Relaxed structures: PtSi on Ga2AsSb(110)

The contact is strained to fit the semiconductor's face, in one or more orientations, and the learned potential PET-MAD chose the terminations. DFT then relaxed each cell, with the semiconductor's middle held.

A periodic cell with two interfaces (As24Ga50Pt47Sb24Si41), relaxed in r2SCAN:
186
Lattice="0 5.9053 0 -16.7028 0 0 5.7937 1.4436 39.2323" pbc="T T T"
Sb -14.615 1.476 1.044
Sb -10.439 1.476 1.044
Sb -6.264 1.476 1.044
Sb -2.088 1.476 1.044
Ga -12.527 5.803 1.044
Ga -8.351 5.803 1.044
Ga -4.176 5.803 1.044
Ga 0 5.803 1.044
Ga -14.615 3.055 3.132
Ga -10.439 3.055 3.132
Ga -6.264 3.055 3.132
Ga -2.088 3.055 3.132
As -12.527 4.429 3.132
As -8.351 4.429 3.132
As -4.176 4.429 3.132
As 0 4.429 3.132
Sb -14.615 1.476 5.22
Sb -10.439 1.476 5.22
Sb -6.264 1.476 5.22
Sb -2.088 1.476 5.22
Ga -12.527 5.803 5.22
Ga -8.351 5.803 5.22
Ga -4.176 5.803 5.22
Ga 0 5.803 5.22
Ga -2.077 3.031 7.331
Ga -14.635 3.093 7.284
Ga -6.303 3.094 7.276
As -12.525 4.423 7.317
As -8.401 4.419 7.318
As -4.171 4.409 7.27
As -0.028 4.431 7.276
Ga -10.461 2.991 7.379
Ga -4.161 5.917 9.221
Sb -6.367 1.418 9.28
Sb -14.645 1.475 9.323
Ga -12.587 5.773 9.421
Ga -0.023 5.782 9.35
Sb -2.078 1.536 9.497
Ga -8.449 5.713 9.467
Sb -10.486 1.49 9.571
As -4.157 4.537 11.258
Ga -5.867 2.838 11.351
Ga -14.727 2.849 11.529
As -0.102 4.27 11.463
As -13.258 4.92 11.651
Ga -2.23 3.007 11.77
As -8.646 4.877 11.884
Ga -10.075 2.659 12.002
Ga -12.308 3.06 13.066
Pt -13.977 1.07 13.317
Pt -0.041 1.86 13.278
Si -7.508 3.304 13.347
Si -4.552 5.614 13.348
Si 0.757 5.552 13.267
Pt -8.576 1.153 13.4
Pt -2.752 1.317 13.47
Pt -5.566 1.838 13.574
Si -12.287 6.352 14.888
Si -9.604 2.487 15.001
Si 1.696 2.471 14.985
Pt -5.728 4.211 15.034
Si -6.802 6.365 15.014
Si -1.103 6.414 14.958
Si -3.819 2.61 15.088
Pt -11.354 4.168 15.143
Pt -0.139 4.2 15.118
Pt -14.114 4.72 15.122
Pt -8.549 4.702 15.169
Pt -2.958 4.856 15.166
Pt -11.304 1.782 16.684
Pt -5.719 1.843 16.718
Pt -0.131 1.827 16.726
Si -10.284 5.447 16.846
Si 0.907 5.467 16.844
Pt -8.506 1.17 16.899
Si -13.052 3.486 16.854
Si -7.505 3.454 16.88
Si -1.905 3.515 16.864
Si -4.688 5.478 16.859
Pt -14.069 1.204 16.961
Pt -2.934 1.262 17.005
Pt -11.253 4.106 18.614
Pt -5.655 4.129 18.632
Pt -0.103 4.144 18.575
Si -12.247 6.437 18.603
Si -6.674 6.443 18.583
Si -1.091 6.462 18.611
Si -9.496 2.471 18.677
Si 1.656 2.51 18.712
Pt -8.444 4.779 18.686
Pt 2.67 4.801 18.743
Si -3.889 2.526 18.76
Pt -2.874 4.822 18.763
Pt -11.309 1.837 20.422
Pt -5.726 1.812 20.401
Pt -0.16 1.861 20.41
Si -7.486 3.429 20.441
Pt -8.529 1.15 20.52
Pt 2.606 1.193 20.542
Si -13.062 3.473 20.497
Si -1.895 3.5 20.545
Si -10.313 5.422 20.452
Si -4.693 5.425 20.496
Si 0.826 5.446 20.47
Pt -2.94 1.193 20.587
Pt -8.474 4.702 22.203
Si -12.297 6.442 22.248
Si -6.716 6.372 22.202
Si -9.499 2.479 22.312
Pt -5.673 4.109 22.282
Pt -11.274 4.154 22.29
Pt -0.109 4.198 22.286
Pt 2.668 4.788 22.294
Si -1.134 6.449 22.289
Si -3.87 2.511 22.377
Si 1.664 2.526 22.354
Pt -2.892 4.767 22.37
Pt -5.689 1.727 23.926
Pt -0.092 1.839 23.948
Pt -8.447 1.104 23.988
Pt -11.246 1.792 23.963
Pt -2.867 1.209 24.063
Pt 2.74 1.268 24.06
Si -7.527 3.351 24.052
Si -10.308 5.451 24.121
Si -13.102 3.504 24.214
Si -4.656 5.455 24.16
Si 0.964 5.555 24.165
Si -2.036 3.448 24.336
Pt -5.847 4.093 25.632
Pt -0.123 4.098 25.592
Pt -8.627 4.684 25.643
Si -6.797 6.261 25.714
Pt -11.322 4.118 25.815
Pt -3.123 4.924 25.928
Pt 2.657 5.04 25.902
Ga -1.057 6.343 25.865
Si -12.101 6.365 25.87
Sb -0.351 2.48 27.639
Sb -8.905 3.046 27.641
Sb -4.32 3.145 27.613
Ga 1.864 6.816 27.584
Sb 3.421 3.222 27.72
Ga -2.836 6.846 27.691
Ga -11.093 1.552 27.762
Ga -6.637 1.588 27.757
Ga -8.839 4.671 29.738
Ga -0.41 4.356 29.762
Ga -4.639 4.508 29.847
As -6.686 5.987 29.803
Ga 3.734 4.572 29.926
As -2.507 5.785 29.901
As 1.634 5.836 29.904
As -10.952 6.03 29.853
Sb -8.809 3.011 31.849
Ga -2.542 1.321 31.93
Ga 1.604 1.326 31.939
Ga -6.751 1.366 31.935
Sb -4.644 2.904 31.915
Sb -0.468 2.897 31.933
Sb 3.706 2.907 31.933
Ga -10.879 1.402 31.972
Ga -8.821 4.499 34.013
Ga -4.646 4.499 34.013
Ga -0.47 4.499 34.013
Ga 3.706 4.499 34.013
As -10.909 5.873 34.013
As -6.733 5.873 34.013
As -2.558 5.873 34.013
As 1.618 5.873 34.013
Ga -10.909 1.341 36.1
Ga -6.733 1.341 36.1
Ga -2.558 1.341 36.1
Ga 1.618 1.341 36.1
Sb -8.821 2.92 36.1
Sb -4.646 2.92 36.1
Sb -0.47 2.92 36.1
Sb 3.706 2.92 36.1
Ga -8.821 4.499 38.188
Ga -4.646 4.499 38.188
Ga -0.47 4.499 38.188
Ga 3.706 4.499 38.188
As -10.909 5.873 38.188
As -6.733 5.873 38.188
As -2.558 5.873 38.188
As 1.618 5.873 38.188

A periodic cell with two interfaces (As18Ga40Pt36Sb21Si30), relaxed in r2SCAN:
145
Lattice="0 5.9053 0 -12.5271 0 0 5.1333 -2.9972 40.938" pbc="T T T"
Sb -10.439 1.476 1.044
Sb -6.264 1.476 1.044
Sb -2.088 1.476 1.044
Ga -8.351 5.803 1.044
Ga -4.176 5.803 1.044
Ga 0 5.803 1.044
Ga -10.439 3.055 3.132
Ga -6.264 3.055 3.132
Ga -2.088 3.055 3.132
As -8.351 4.429 3.132
As -4.176 4.429 3.132
As 0 4.429 3.132
Ga -8.351 -0.103 5.22
Ga -4.176 -0.103 5.22
Ga 0 -0.103 5.22
Sb -10.439 1.476 5.22
Sb -6.264 1.476 5.22
Sb -2.088 1.476 5.22
Ga -10.43 3.03 7.342
Ga -6.267 3.069 7.287
Ga -2.094 3.06 7.31
As -8.365 4.424 7.305
As -4.172 4.43 7.31
As 0.008 4.425 7.296
Ga -0.006 -0.04 9.323
Sb -6.287 1.424 9.314
Ga -8.354 -0.15 9.411
Ga -4.188 -0.101 9.4
Sb -2.11 1.492 9.41
Sb -10.413 1.482 9.487
Ga -6.171 2.932 11.392
As -0.011 4.493 11.361
Ga -2.119 3.099 11.477
Ga -10.425 3.193 11.506
As -8.239 4.397 11.503
As -4.215 4.425 11.497
Ga -0.23 -0.367 13.627
Sb -5.963 1.57 13.628
Ga -7.902 -0.32 13.707
Sb -1.897 1.73 13.74
Sb 1.566 2.131 13.884
Ga -4.907 4.776 13.97
Pt -3.707 0.561 15.213
Pt -6.622 3.532 15.221
Pt -0.483 3.49 15.182
Pt -9.832 0.214 15.26
Si 1.854 4.005 15.758
Si -2.15 -0.891 16.146
Si -8.134 -0.98 16.298
Pt 0.309 -0.258 16.758
Pt -5.811 -0.241 16.844
Pt -8.935 2.67 16.831
Pt -2.636 2.783 16.829
Si -6.569 1.982 17.052
Si -0.4 1.993 17.151
Si 2.077 0.997 17.707
Si -4.118 1.101 17.674
Pt -8.084 0.412 18.314
Pt -4.962 3.297 18.314
Pt 1.269 3.313 18.268
Pt -1.815 0.408 18.358
Si -8.866 4.004 18.828
Si -2.618 4.016 18.817
Si -6.365 -0.919 19.306
Si -0.112 -0.92 19.347
Pt -4.044 -0.267 19.82
Pt 2.21 -0.29 19.827
Pt -7.197 2.687 19.908
Pt -0.907 2.702 19.921
Si -4.833 2.031 20.351
Si 1.429 2.018 20.361
Si -8.621 1.041 20.906
Si -2.36 1.057 20.912
Pt -6.238 0.408 21.421
Pt 0.017 0.405 21.441
Pt -9.462 3.353 21.477
Pt -3.164 3.361 21.452
Si -7.059 3.996 21.952
Si -0.795 3.998 22.005
Si -4.579 -0.923 22.512
Si 1.657 -0.941 22.546
Pt -8.507 -0.267 22.965
Pt -2.235 -0.247 22.97
Pt -5.36 2.673 23.058
Pt 0.863 2.669 23.12
Si -9.329 2.011 23.554
Si -3.03 2.045 23.564
Si -6.811 1.049 24.026
Si -0.579 1.062 24.138
Pt -7.621 3.366 24.522
Pt 1.791 0.328 24.585
Pt -4.425 0.373 24.586
Pt -1.359 3.393 24.6
Si -5.22 3.961 25.158
Si 0.948 4.015 25.269
Si -9.093 -0.987 25.776
Si -2.801 -0.936 25.82
Pt 2.702 2.656 26.043
Pt -6.69 -0.297 26.057
Pt -0.502 -0.179 26.147
Pt -3.501 2.682 26.149
Si -7.519 1.983 26.555
Si -1.158 2.087 26.809
Si -4.972 1.041 27.172
Ga 1.254 1.093 27.549
Pt -5.869 3.191 27.597
Pt -8.923 0.483 27.679
Pt 0.536 3.47 27.71
Pt -2.723 0.53 27.835
Ga -7.193 -0.914 28.702
Ga -7.948 2.388 29.22
Sb 2.592 -1.503 29.323
Sb -1.16 -1.202 29.279
Sb -4.47 -1.069 29.267
Ga -2.754 2.478 29.512
As 0.959 1.672 31.441
Ga 2.833 0.071 31.533
Ga -5.309 0.173 31.522
As -7.498 1.409 31.503
Ga -0.957 0.162 31.634
As -3.154 1.442 31.719
Sb -5.34 -1.509 33.568
Sb -1.073 -1.524 33.634
Sb 3.019 -1.518 33.618
Ga 0.98 2.745 33.631
Ga -7.433 2.796 33.6
Ga -3.201 2.89 33.702
Ga -5.306 0.058 35.718
Ga -1.13 0.058 35.718
Ga 3.045 0.058 35.718
As -7.394 1.432 35.718
As -3.218 1.432 35.718
As 0.958 1.432 35.718
Sb -5.306 -1.521 37.806
Sb -1.13 -1.521 37.806
Sb 3.045 -1.521 37.806
Ga -7.394 2.806 37.806
Ga -3.218 2.806 37.806
Ga 0.958 2.806 37.806
Ga -5.306 0.058 39.894
Ga -1.13 0.058 39.894
Ga 3.045 0.058 39.894
As -7.394 1.432 39.894
As -3.218 1.432 39.894
As 0.958 1.432 39.894

A periodic cell with two interfaces (As18Ga41Pt31Sb21Si29), relaxed in r2SCAN:
140
Lattice="0 5.9053 0 -12.5271 0 0 -6.06 1.3558 40.9157" pbc="T T T"
Sb -10.439 1.476 1.044
Sb -6.264 1.476 1.044
Sb -2.088 1.476 1.044
Ga -12.527 5.803 1.044
Ga -8.351 5.803 1.044
Ga -4.176 5.803 1.044
Ga -10.439 3.055 3.132
Ga -6.264 3.055 3.132
Ga -2.088 3.055 3.132
As -12.527 4.429 3.132
As -8.351 4.429 3.132
As -4.176 4.429 3.132
Sb -10.439 1.476 5.22
Sb -6.264 1.476 5.22
Sb -2.088 1.476 5.22
Ga -12.527 5.803 5.22
Ga -8.351 5.803 5.22
Ga -4.176 5.803 5.22
Ga -10.458 3.041 7.333
Ga -2.088 3.047 7.317
Ga -6.285 3.053 7.311
As -12.533 4.427 7.299
As -8.379 4.419 7.295
As -4.183 4.421 7.287
Ga -4.186 5.839 9.337
Sb -6.323 1.441 9.377
Sb -2.071 1.478 9.42
Ga -12.517 5.786 9.387
Ga -8.419 5.784 9.379
Sb -10.465 1.492 9.461
As -4.241 4.359 11.322
Ga -6.368 3.117 11.377
Ga -2.09 3.129 11.483
As -12.495 4.451 11.504
As -8.431 4.477 11.493
Ga -10.46 2.991 11.637
Ga -4.363 5.753 13.295
Sb -2.188 1.34 13.39
Sb -6.324 1.585 13.473
Ga -12.415 5.964 13.479
Ga -8.316 5.715 13.693
Sb -10.258 1.704 14.039
Ga -13.22 4.262 15.561
Si -7.136 4.618 15.571
Si -3.266 1.629 15.691
Pt -11.126 5.612 15.653
Pt -5.516 2.691 15.763
Pt -4.859 5.605 15.817
Si -6.485 0.939 17.137
Si -3.905 3.839 17.141
Si -10.287 3.884 17.078
Si -12.603 0.836 17.159
Pt -14.2 2.681 17.204
Pt -7.975 2.926 17.247
Pt -14.932 5.742 17.31
Pt -8.686 5.756 17.327
Si -9.488 1.74 18.716
Pt -11.76 2.83 18.723
Pt -5.388 2.867 18.839
Si -13.422 4.631 18.831
Pt -5.012 5.822 18.847
Si -3.162 1.671 18.913
Si -7.211 4.632 18.879
Pt -11.128 5.822 18.934
Pt -8.015 2.675 20.446
Si -12.612 0.9 20.55
Si -10.346 3.857 20.453
Pt -14.93 5.614 20.501
Si -6.332 0.917 20.559
Pt -14.253 2.687 20.63
Si -4.092 3.847 20.584
Pt -8.633 5.619 20.608
Si -15.758 1.671 22.249
Si -9.399 1.704 22.214
Pt -11.732 2.902 22.169
Pt -4.865 5.795 22.241
Pt -11.189 5.851 22.231
Pt -5.551 2.844 22.288
Si -7.184 4.631 22.253
Si -13.533 4.651 22.26
Si -10.27 3.849 23.835
Si -12.645 0.857 23.913
Si -6.321 0.887 23.939
Pt -14.295 2.694 23.859
Pt -8.647 5.694 23.867
Pt -7.977 2.734 24.01
Si -4.08 3.833 23.968
Pt -14.952 5.651 24.063
Pt -11.763 2.715 25.358
Pt -11.149 5.618 25.5
Si -9.559 1.628 25.579
Si -13.424 4.538 25.641
Si -15.718 1.76 25.706
Si -7.188 4.73 25.664
Pt -4.988 5.842 25.726
Pt -5.432 2.873 25.756
Pt -8.062 2.897 26.956
Si -10.312 3.912 27.121
Pt -14.969 5.794 27.082
Pt -8.786 5.836 27.134
Pt -14.158 2.853 27.206
Ga -12.594 6.762 27.199
Si -6.545 0.952 27.335
Si -16.401 3.909 27.302
Sb -11.971 3.024 28.955
Ga -9.992 6.792 29.207
Ga -14.978 0.973 29.272
Sb -8.195 2.812 29.62
Sb -16.7 2.92 29.642
Ga -6.131 1.214 29.682
Ga -12.229 4.344 31.377
As -14.313 5.809 31.45
As -10.251 5.828 31.532
Ga -8.154 4.527 31.567
Ga -16.415 4.508 31.659
As -6.012 5.779 31.697
Ga -14.363 1.233 33.595
Ga -10.263 1.261 33.621
Sb -16.451 2.811 33.633
Sb -8.174 2.842 33.591
Sb -12.326 2.856 33.553
Ga -6.065 1.315 33.677
Ga -16.499 4.411 35.696
Ga -12.324 4.411 35.696
Ga -8.148 4.411 35.696
As -14.411 5.785 35.696
As -10.236 5.785 35.696
As -6.06 5.785 35.696
Ga -14.411 1.253 37.784
Ga -10.236 1.253 37.784
Ga -6.06 1.253 37.784
Sb -16.499 2.832 37.784
Sb -12.324 2.832 37.784
Sb -8.148 2.832 37.784
Ga -16.499 4.411 39.872
Ga -12.324 4.411 39.872
Ga -8.148 4.411 39.872
As -14.411 5.785 39.872
As -10.236 5.785 39.872
As -6.06 5.785 39.872

A periodic cell with two interfaces (As24Ga54Pt48Sb28Si43), relaxed in r2SCAN:
197
Lattice="-8.3514 0 0 -4.1757 -11.8105 0 1.4929 1.1917 41.8492" pbc="T T T"
Sb -10.439 -10.334 1.044
Sb -6.264 -10.334 1.044
Ga -8.351 -6.008 1.044
Ga -4.176 -6.008 1.044
Sb -6.264 -4.429 1.044
Sb -2.088 -4.429 1.044
Ga -8.351 -0.103 1.044
Ga -4.176 -0.103 1.044
Ga -10.439 -8.755 3.132
Ga -6.264 -8.755 3.132
As -8.351 -7.381 3.132
As -4.176 -7.381 3.132
Ga -6.264 -2.85 3.132
Ga -2.088 -2.85 3.132
As -8.351 -1.476 3.132
As -4.176 -1.476 3.132
Sb -10.439 -10.334 5.22
Sb -6.264 -10.334 5.22
Ga -8.351 -6.008 5.22
Ga -4.176 -6.008 5.22
Sb -6.264 -4.429 5.22
Sb -2.088 -4.429 5.22
Ga -4.176 -0.103 5.22
Ga 0 -0.103 5.22
Ga -10.436 -8.793 7.342
Ga -6.254 -8.787 7.348
As -8.348 -7.419 7.287
As -4.167 -7.42 7.254
Ga -6.27 -2.831 7.302
Ga -2.077 -2.826 7.304
As -4.171 -1.451 7.305
As -8.35 -1.446 7.314
Ga -4.151 -6.07 9.306
Sb -6.242 -4.491 9.321
Sb -2.078 -4.468 9.342
Ga -8.354 -6.045 9.351
Ga -0.003 -0.077 9.409
Ga -4.13 -0.04 9.37
Sb -10.437 -10.315 9.51
Sb -6.229 -10.275 9.536
Ga -6.219 -2.835 11.33
As -4.133 -1.535 11.325
As -8.337 -1.539 11.432
Ga -10.618 -8.518 11.459
As -8.356 -7.399 11.453
Ga -2.083 -2.96 11.466
Ga -6.13 -8.577 11.572
As -4.191 -7.008 11.55
Ga -8.302 -5.873 13.358
Sb -6.294 -4.216 13.532
Sb -2.169 -4.505 13.674
Ga -7.678 -0.8 13.746
Sb -3.198 -0.508 13.716
Sb -11.029 -9.968 13.862
Ga -5.924 -8.644 14.054
Ga -4.298 -2.329 15.4
Si -9.033 -11.174 15.451
Pt -6.996 -2.436 15.522
Si -5.049 -7.033 15.629
Si -0.931 -3.269 15.595
Si -8.588 -6.611 15.677
Si -4.435 -10.412 15.8
Pt -9.473 -8.824 15.836
Pt -2.746 -6.319 15.777
Pt -1.101 -0.858 15.767
Pt -6.852 -10.204 15.867
Pt -5.167 -4.666 15.895
Pt -5.314 -0.84 17.3
Si -2.87 -7.929 17.436
Pt -9.316 -4.864 17.445
Si -7.001 -3.958 17.375
Si -7.737 -0.811 17.425
Si -7.722 -8.606 17.453
Pt -6.828 -6.366 17.461
Si -3.455 -4.722 17.522
Pt -2.584 -2.476 17.525
Si -2.911 -0.138 17.494
Pt -11.129 -10.323 17.647
Pt -5.215 -8.712 17.559
Si -9.226 -11.199 19.224
Si -4.291 -2.564 19.24
Pt -6.837 -10.357 19.327
Pt -9.337 -8.8 19.277
Si -8.455 -6.52 19.287
Pt -2.577 -6.4 19.3
Si -0.768 -3.307 19.267
Pt -6.734 -2.456 19.258
Pt -0.972 -0.946 19.324
Si -4.393 -10.438 19.363
Si -4.958 -7.213 19.354
Pt -5.151 -4.865 19.364
Pt -11.033 -10.281 21.075
Si -7.733 -8.643 21.112
Si -2.876 -7.927 21.118
Pt -6.865 -6.359 21.115
Pt -9.404 -4.79 21.132
Si -3.529 -4.694 21.143
Si -7 -3.982 21.11
Pt -2.701 -2.408 21.111
Pt -5.212 -0.87 21.128
Si -7.666 -0.779 21.089
Pt -5.268 -8.756 21.188
Si -2.841 -0.033 21.18
Pt -0.955 -0.927 22.846
Si -4.272 -10.462 22.935
Pt -9.359 -8.824 22.891
Si -8.522 -6.523 22.91
Pt -2.618 -6.395 22.933
Pt -5.171 -4.857 22.932
Si -4.294 -2.572 22.946
Si -5.013 -7.222 23.017
Si -0.808 -3.282 22.96
Pt -6.769 -2.454 22.981
Si -4.934 0.638 22.963
Pt -6.733 -10.34 23.058
Pt -10.98 -10.366 24.688
Si -7.725 -8.665 24.746
Pt -6.971 -6.338 24.719
Pt -2.637 -2.421 24.676
Si -2.871 -7.945 24.808
Pt -9.413 -4.803 24.789
Si -3.515 -4.703 24.779
Si -7.051 -3.964 24.825
Pt -5.143 -0.89 24.795
Si -7.679 -0.804 24.762
Pt -5.263 -8.702 24.905
Si -2.821 -0.044 24.907
Si -4.357 -10.432 26.4
Pt -5.252 -4.738 26.36
Pt -9.433 -8.844 26.452
Pt -2.688 -6.316 26.526
Pt -1.026 -0.907 26.465
Si -5.105 -7.111 26.63
Si -4.319 -2.541 26.616
Pt -6.852 -2.37 26.568
Pt -6.83 -10.243 26.741
Si -8.61 -6.487 26.669
Si -0.768 -3.316 26.711
Si -4.922 0.607 26.74
Si -7.703 -8.557 28.232
Pt -6.813 -6.406 28.172
Pt -2.609 -2.474 28.303
Ga -2.711 -9.038 28.377
Pt -9.292 -4.928 28.475
Ga -3.638 -4.739 28.524
Si -7.608 -1.113 28.52
Pt -5.211 -0.973 28.477
Pt -4.549 -10.817 28.727
Pt -4.18 -7.138 28.833
Ga -2.8 -0.009 28.857
Ga -2.036 -6.548 30.044
Ga -7.025 -4.81 30.108
Sb -0.571 -2.706 30.105
Sb -4.896 -2.985 30.232
Ga -6.491 0.581 30.16
Sb -5.509 -8.833 30.287
Sb -9.009 -9.091 30.409
As -2.692 -0.068 32.312
As -6.884 -6.061 32.399
Ga -4.782 -7.499 32.495
As -2.693 -6.149 32.489
Ga -4.605 -1.609 32.502
Ga -0.685 -1.483 32.494
As -6.798 -0.316 32.482
Ga -8.937 -7.452 32.638
Ga -6.842 -10.793 34.513
Ga -11.034 -10.697 34.532
Sb -4.8 -9.149 34.54
Ga -6.866 -4.786 34.544
Sb -4.757 -3.24 34.537
Sb -0.59 -3.194 34.494
Sb -8.904 -9.183 34.578
Ga -2.659 -4.781 34.58
Ga -8.946 -7.564 36.63
Ga -4.771 -7.564 36.63
As -6.858 -6.19 36.63
As -2.683 -6.19 36.63
Ga -4.771 -1.658 36.63
Ga -0.595 -1.658 36.63
As -6.858 -0.284 36.63
As -2.683 -0.284 36.63
Sb -8.946 -9.143 38.717
Sb -4.771 -9.143 38.717
Ga -6.858 -4.816 38.717
Ga -2.683 -4.816 38.717
Sb -4.771 -3.237 38.717
Sb -0.595 -3.237 38.717
Ga -6.858 1.089 38.717
Ga -2.683 1.089 38.717
Ga -8.946 -7.564 40.805
Ga -4.771 -7.564 40.805
As -6.858 -6.19 40.805
As -2.683 -6.19 40.805
Ga -4.771 -1.658 40.805
Ga -0.595 -1.658 40.805
As -6.858 -0.284 40.805
As -2.683 -0.284 40.805
